Relaxed structures: amorphous Hf53Al27Zr20 oxide

A learned potential made each cell by melting and quenching, and DFT then relaxed it at 0 K.

A cell of the glass, with its volume free (Al10Hf19O67Zr7), relaxed in r2SCAN+rVV10:
103
Lattice="10.7381 0 0 0 10.7381 0 0 0 10.7381" pbc="T T T"
Hf 6.37 2.377 0.188
O 3.854 9.119 0.166
Hf 4.313 5.112 0.288
O 3.575 1.069 0.615
O 1.11 2.861 0.559
O 9.524 8.852 0.608
O 9.211 2.727 0.696
Hf 9.577 6.81 0.736
O 5.564 6.5 0.88
O 6.81 0.598 1.069
O 1.613 8.998 1.119
Al 10.679 1.69 1.231
O 4.98 3.438 1.333
Al 2.911 10.265 1.333
O 10.64 5.091 1.526
Hf 2.8 2.632 1.615
O 2.592 4.886 1.6
O 6.954 8.558 1.551
O 8.156 5.651 1.736
O 9.267 0.457 1.936
O 1.39 0.645 1.886
Zr 10.683 9.625 2.231
Hf 9.059 3.901 2.342
Al 7.672 0.956 2.541
O 7.285 2.712 2.455
O 10.583 7.516 2.477
Hf 6.81 6.933 2.733
O 10.634 2.604 2.824
Hf 1.172 5.972 2.947
O 3.707 9.797 2.89
O 3.846 2.273 3.397
O 5.566 5.387 3.427
O 2.773 7.074 3.503
Zr 5.576 3.427 3.608
O 9.3 9.413 3.795
O 6.957 0.145 3.888
O 5.367 7.812 3.903
Al 2.636 8.797 3.925
O 8.147 6.964 4.129
O 1.147 9.713 4.057
O 1.247 4.494 4.257
Hf 5.27 9.783 4.33
O 9.162 3.752 4.403
Al 0.17 3.063 4.524
Al 9.586 7.803 4.56
Hf 4.271 6.283 4.827
O 0.29 6.81 4.758
O 1.505 1.862 4.966
O 6.667 2.896 5.113
Al 0.668 0.294 5.16
O 4.184 4.101 5.193
O 4.178 0.388 5.337
O 9.776 1.027 5.272
O 3.549 8.738 5.438
Hf 8.308 10.263 5.428
Hf 3.4 2.237 5.459
O 6.582 9.208 5.852
Zr 8.383 2.916 6.195
O 2.76 6.077 6.22
O 9.418 8.729 6.167
O 10.728 3.655 6.343
Zr 0.837 5.567 6.251
O 5.146 6.692 6.593
O 7.485 1.009 6.681
O 1.232 10.497 6.715
Zr 3.228 9.984 7.122
Al 6.019 8.136 7.252
O 3.566 1.512 7.365
O 7.774 4.354 7.397
O 10.416 6.504 7.475
O 7.551 7.298 7.506
O 5.168 9.752 7.782
O 9.582 2.226 8.091
Al 0.313 3.355 8.069
Hf 3.672 6.207 8.056
Hf 9.354 7.988 8.12
O 2.928 8.096 8.114
O 1.726 4.735 8.233
Hf 6.614 0.375 8.344
Zr 0.158 0.248 8.541
O 8.887 10.131 8.495
O 1.311 2.026 8.592
Zr 7.02 5.63 8.722
O 5.497 7.37 8.942
O 0.327 8.918 8.936
O 5.031 4.926 9.081
O 2.354 10.479 9.149
Hf 3.164 1.647 9.331
O 5.314 1.624 9.36
O 10.275 4.186 9.472
O 7.804 1.468 9.674
Al 8.915 2.99 9.663
O 8.487 6.77 9.755
O 6.853 9.648 9.757
Hf 1.959 8.298 9.956
O 7.374 3.948 10.064
O 2.972 6.334 10.058
O 3.145 3.49 10.273
Hf 1.273 4.754 10.391
O 10.394 0.582 10.469
O 0.595 6.734 10.463
Hf 5.639 8.365 10.737
Hf 8.476 10.447 10.725

A cell of the glass, with its volume free (Al10Hf19O67Zr7), relaxed in r2SCAN+rVV10:
103
Lattice="10.7185 0 0 0 10.7185 0 0 0 10.7185" pbc="T T T"
O 2.438 4.312 0.003
O 10.259 9.922 0.186
O 8.441 1.099 0.251
O 8.059 5.601 0.255
O 6.403 10.152 0.468
Al 1.048 3.42 0.581
O 1.388 8.029 0.553
O 4.699 1.222 0.962
O 0.581 1.719 0.973
Hf 3.608 5.536 1.018
Al 9.447 4.997 1.167
O 5.616 5.475 1.17
Hf 6.732 7.173 1.346
O 8.372 8.444 1.321
Zr 6.768 1.304 1.494
Zr 10.531 8.427 1.639
O 6.665 3.311 1.697
O 10.264 6.331 1.908
Hf 4.316 10.134 1.871
O 5.143 8.127 2.018
O 9.314 3.539 2.239
O 3.962 3.831 2.208
O 1.349 4.027 2.341
Hf 10.102 1.436 2.579
O 2.801 6.512 2.567
O 0.118 10.225 2.763
O 8.235 0.719 2.857
O 3.025 0.923 2.871
O 5.785 0.176 3.02
O 3.04 9.123 3.123
O 7.434 5.65 3.157
Zr 5.653 4.267 3.332
Hf 2.672 2.787 3.392
Hf 1.023 5.844 3.395
Al 8.603 4.362 3.644
Al 3.975 7.602 3.586
O 0.469 7.859 3.678
O 5.014 6.122 3.828
O 0.842 1.743 3.96
Hf 1.791 10.418 4.03
Zr 7.164 10.003 4.188
O 10.055 5.044 4.324
O 8.077 8.109 4.429
O 5.488 8.494 4.518
O 4.253 3.165 4.57
O 7.592 3.3 4.591
O 8.935 10.48 5.049
O 1.882 5.326 5.121
Hf 6.578 6.711 5.118
Hf 9.962 8.586 5.133
O 3.211 7.682 5.357
O 0.582 10.037 5.597
O 5.872 4.78 5.716
O 3.136 10.588 5.668
O 6.241 10.462 5.885
Al 9.852 5.399 6.017
O 8.136 5.731 6.014
Al 4.482 3.714 6.248
O 10.704 6.928 6.277
Zr 4.55 9.05 6.302
Hf 7.496 3.737 6.604
Hf 9.725 0.333 6.813
O 9.645 3.81 6.763
Hf 2.204 6.496 6.753
O 3.008 2.8 6.856
O 5.933 7.464 6.916
O 5.731 2.614 7.04
O 8.02 1.641 7.101
O 9.55 9.035 7.12
Al 6.302 0.884 7.184
O 3.871 5.214 7.338
Zr 2.654 0.893 7.384
O 0.628 1.243 7.499
O 4.592 10.669 7.774
O 3.654 7.929 7.899
O 1.383 4.914 7.981
Al 10.162 7.636 8.069
O 1.177 7.644 8.334
O 9.54 5.952 8.429
O 6.875 5.312 8.544
Hf 5.093 6.49 8.602
Hf 10.356 4.08 8.665
O 6.879 0.131 8.78
Zr 2.965 3.756 8.806
O 9.368 0.389 8.864
O 1.849 10.317 9.028
Al 7.976 1.622 9.229
O 3.513 1.805 9.159
O 8.437 3.336 9.188
Al 8.04 6.493 9.338
O 8.911 8.073 9.345
O 1.007 2.706 9.478
O 4.738 4.532 9.659
Hf 2.488 8.427 9.695
Hf 4.985 0.488 9.804
Hf 0.417 0.71 9.799
O 6.337 2.168 9.997
O 6.483 7.37 10.02
O 3.716 6.829 10.155
Hf 8.248 9.747 10.329
Hf 6.553 4.111 10.405
O 3.837 9.702 10.622
O 10.5 4.461 10.675

A cell of the glass, with its volume free (Al8Hf19O64Zr7), relaxed in r2SCAN+rVV10:
98
Lattice="10.488 0 0 0 10.488 0 0 0 10.488" pbc="T T T"
Al 4.19 3.151 0.071
Hf 9.718 9.505 0.112
Al 4.943 0.472 0.155
Zr 7.815 2.215 0.19
O 10.254 7.378 0.32
O 2.347 2.492 0.45
Hf 3.132 6.362 0.48
O 0.429 0.668 0.579
Hf 6.323 8.225 0.602
O 8.2 0.31 0.683
O 8.126 4.752 0.837
O 4.228 4.659 1.006
O 4.77 1.845 1.21
O 9.964 3.012 1.225
O 1.441 5.469 1.248
O 4.865 7.068 1.309
O 5.163 9.702 1.359
Zr 6.082 5.266 1.581
O 7.553 7.101 1.781
O 2.468 7.851 1.794
O 7.164 2.715 2.016
O 9.919 8.915 2.141
Hf 0.628 7.16 2.204
Al 8.763 3.893 2.343
Hf 0.882 1.427 2.415
O 2.251 0.021 2.695
Al 5.609 2.104 2.845
Hf 3.799 9.383 2.922
O 9.773 5.635 2.985
O 1.871 2.856 3.281
O 7.482 4.792 3.346
Al 8.178 6.418 3.27
O 4.834 3.583 3.509
O 5.553 6.059 3.534
O 4.701 0.757 3.673
O 10.152 0.748 3.832
O 9.428 3.219 3.857
Hf 9.488 9.319 4.052
O 0.666 7.787 4.161
O 5.628 9.003 4.2
O 6.718 2.158 4.448
O 1.508 5.169 4.407
O 8.214 7.664 4.437
O 3.353 7.989 4.396
Hf 3.052 3.755 4.506
Al 10.341 4.557 4.61
O 7.923 10.45 4.695
Hf 6.225 4.24 5.006
Hf 5.205 7.253 5.03
Hf 5.956 0.27 5.207
Hf 8.736 1.829 5.217
Hf 2.044 6.882 5.417
O 3.779 5.487 5.489
O 9.564 5.593 5.827
O 6.59 6.062 6.034
O 9.776 8.876 5.972
O 10.425 3.344 6.118
O 2.451 2.999 6.276
O 4.997 3.253 6.326
O 7.717 3.547 6.322
O 10.147 0.992 6.495
Hf 8.697 7.246 6.467
O 4.818 10.23 6.827
O 7.077 1.042 6.937
Al 1.041 2.099 6.92
O 4.465 7.53 7.018
O 1.92 8.385 6.99
O 7.116 8.401 7.068
O 1.797 5.783 7.213
Zr 0.228 9.75 7.475
O 1.936 0.555 7.554
Zr 9.279 4.202 7.583
Hf 3.342 4.349 7.613
O 10.147 7.539 8.048
Hf 3.649 9.18 8.002
Zr 6.095 2.795 8.071
O 5.17 4.96 8.149
O 8.064 5.942 8.088
Zr 6.033 6.733 8.099
Al 1.373 7.128 8.289
Hf 7.155 9.991 8.294
O 9.091 10.278 8.644
O 0.826 2.646 8.671
O 3.996 2.681 8.791
O 8.195 2.923 8.759
O 5.509 8.712 9.163
O 10.118 4.994 9.333
O 2.802 7.482 9.313
O 0.97 9.524 9.388
O 6.237 0.93 9.491
O 2.581 4.821 9.504
Hf 1.823 0.978 9.612
O 3.569 10.465 9.695
O 7.995 8.401 9.886
O 6.063 3.387 10.112
O 6.465 6.33 10.109
Zr 8.684 6.322 10.09
Hf 0.951 3.944 10.462

A cell of the glass, with its volume free (Al10Hf18O65Zr7), relaxed in r2SCAN+rVV10:
100
Lattice="10.5348 0 0 0 10.5348 0 0 0 10.5348" pbc="T T T"
Hf 10.22 2.459 0.233
O 6.083 5.517 0.217
O 0.981 0.745 0.466
O 1.842 3.219 0.505
O 9.08 9.639 0.743
O 5.247 2.912 0.921
O 3.341 5.246 0.926
O 0.996 6.276 1.023
Zr 2.92 7.43 1.111
Hf 7.145 6.991 1.256
O 6.556 0.772 1.496
O 10.104 4.098 1.529
O 9.148 6.536 1.645
Al 0.171 10.223 1.677
O 3.512 1.166 1.829
O 1.351 8.844 1.774
O 5.065 6.872 1.934
O 9.669 1.233 2.027
Hf 5.237 4.629 1.999
Zr 1.729 4.539 2.115
O 3.864 8.974 2.063
Al 5.225 1.593 2.348
Hf 7.995 10.307 2.4
O 7.14 5.272 2.584
O 7.016 8.568 2.663
Al 8.897 4.879 2.751
Hf 0.186 7.366 2.754
O 2.158 6.601 3.045
O 9.715 9.145 3.122
O 3.51 4.017 3.151
Hf 2.942 10.373 3.235
O 5.883 2.916 3.369
O 0.971 0.288 3.465
Hf 5.203 8.16 3.497
O 5.115 0.199 3.683
O 1.163 3.221 3.692
O 8.822 3.388 3.747
Hf 10.174 1.962 3.883
O 9.929 5.79 3.944
O 8.294 0.797 4.168
O 4.446 6.342 4.247
O 3.539 8.918 4.634
O 0.736 7.792 4.8
Zr 7.245 2.549 4.873
O 3.106 1.198 4.981
Hf 2.785 3.435 4.952
O 6.525 7.484 5.094
Zr 10.398 9.688 5.102
Hf 2.744 7.082 5.185
O 1.896 5.198 5.448
Al 4.822 0.445 5.464
O 7.206 4.413 5.615
O 10.393 1.172 5.813
Zr 5.67 5.758 5.804
O 5.697 1.905 5.939
Hf 10.49 6.032 5.916
O 8.845 8.985 5.918
O 4.347 4.101 6.123
Al 7.207 8.596 6.236
O 5.925 9.816 6.259
O 1.464 9.84 6.484
O 10.277 4.159 6.672
O 4.065 6.806 6.684
Al 2.33 0.814 6.89
O 8.307 2.355 6.881
O 2.152 2.638 6.873
O 8.939 6.238 7.026
O 4.103 0.641 7.209
O 1.606 7.307 7.204
Al 9.597 1.308 7.48
Hf 4.687 2.737 7.539
Hf 8.21 4.353 7.545
O 6.483 5.57 7.702
Al 0.918 3.579 7.84
O 7 8.306 7.96
Al 3.122 7.058 8.234
Hf 5.437 9.888 8.335
O 9.733 10.221 8.265
Zr 1.04 9.11 8.426
O 6.308 3.059 8.553
O 2.117 0.328 8.711
O 0.082 2.248 8.658
O 4.459 8.236 8.678
O 1.337 4.887 8.982
O 7.149 0.154 9.068
O 3.426 2.982 9.146
O 3.957 5.737 9.054
Hf 5.887 6.749 9.159
O 9.191 4.408 9.332
O 10.181 7.912 9.294
Hf 8.364 8.98 9.452
O 4.702 0.704 9.747
O 2.283 7.916 9.722
Al 2.888 4.534 9.846
O 8.092 6.845 9.908
Zr 9.999 6.03 10.115
Hf 6.506 1.809 10.174
Hf 2.855 1.406 10.366
O 8.379 2.149 10.437
O 6.439 8.43 10.447

A cell of the glass, with its volume free (Al10Hf19O67Zr7), relaxed in r2SCAN+rVV10:
103
Lattice="10.7942 0 0 0 10.7942 0 0 0 10.7942" pbc="T T T"
Hf 8.394 8.035 0.054
Zr 10.462 4.735 0.385
O 1.374 0.489 0.485
O 3.697 2.617 0.73
O 9.086 3.351 1.003
O 6.928 5.32 1.042
O 9.42 6.466 0.996
O 3.877 7.424 0.952
O 1.019 8.859 1.037
O 0.832 3.171 1.166
O 6.26 1.252 1.256
O 6.822 8.085 1.437
O 9.741 0.442 1.568
O 9.475 8.828 1.579
O 3.884 0.096 1.75
Hf 7.107 3.365 1.794
Hf 5.793 9.891 1.818
Zr 2.055 10.25 2.237
Al 4.462 1.809 2.255
O 0.662 5.562 2.27
Hf 10.219 2.172 2.368
Hf 0.117 7.518 2.402
O 5.327 3.385 2.697
Zr 7.456 6.465 2.675
Al 9.225 10.031 2.826
O 7.448 10.187 2.838
Zr 4.016 7.098 2.93
O 1.046 1.044 2.991
O 2.226 8.191 3.021
O 8.086 2.147 3.163
O 8.028 4.604 3.197
O 4.849 8.984 3.373
O 3.252 2.287 3.476
O 3.144 5.414 3.588
O 9.108 7.256 3.588
O 5.446 0.763 3.71
O 5.779 6.424 3.675
O 0.068 9.251 3.781
Al 1.26 5.157 3.99
Al 7.287 0.736 4.078
O 9.052 0.113 4.363
O 10.386 2.469 4.353
O 2.481 10.354 4.444
Hf 4.269 3.823 4.517
O 10.281 4.87 4.607
O 0.936 6.88 4.646
Zr 1.669 1.926 4.752
Al 1.794 8.532 4.765
Hf 8.568 3.522 4.871
Hf 4.447 10.24 4.93
O 1.929 3.862 5.031
O 6.282 3.922 5.113
Hf 9.811 6.608 5.39
O 3.481 8.113 5.369
O 7.421 1.752 5.592
O 6.483 10.08 5.619
Zr 10.182 10.065 5.713
O 3.78 2.226 5.917
O 8.177 5.448 5.891
O 8.861 8.446 6.065
O 4.49 5.191 6.223
Al 6.356 5.316 6.199
Al 7.145 8.604 6.448
O 0.983 8.854 6.447
O 0.814 0.88 6.53
O 6.138 7.177 6.49
Hf 4.031 6.962 6.863
O 3.7 10.496 6.946
O 9.35 3.329 6.953
O 9.142 0.207 7.068
Hf 7.249 0.66 7.179
O 10.132 6.12 7.397
Al 8.803 4.871 7.672
Hf 3.974 1.685 7.781
O 6.929 4.798 7.86
O 2.45 6.41 7.942
Hf 1.857 10.153 7.918
Hf 10.172 1.812 8.049
O 6.887 9.484 7.981
O 5.772 1.235 8.494
Zr 0.587 7.089 8.631
O 4.489 7.85 8.713
O 0.154 0.038 8.929
O 8.304 1.596 8.893
O 2.63 0.845 9.001
O 3.465 3.168 9.04
O 1.954 8.611 9.164
Al 5.925 8.694 9.214
O 0.392 2.94 9.366
O 8.926 5.015 9.51
O 6.951 7.279 9.614
O 10.065 8.255 9.668
Hf 6.862 5.224 9.822
O 4.66 5.336 10.034
Hf 3.244 6.825 9.999
Hf 6.946 0.835 10.22
O 1.237 6.007 10.221
Al 4.548 3.591 10.348
O 6.304 3.236 10.439
Hf 1.953 2.199 10.476
O 5.729 9.937 10.456
O 8.336 10.114 10.464
Hf 10.545 10.084 10.772
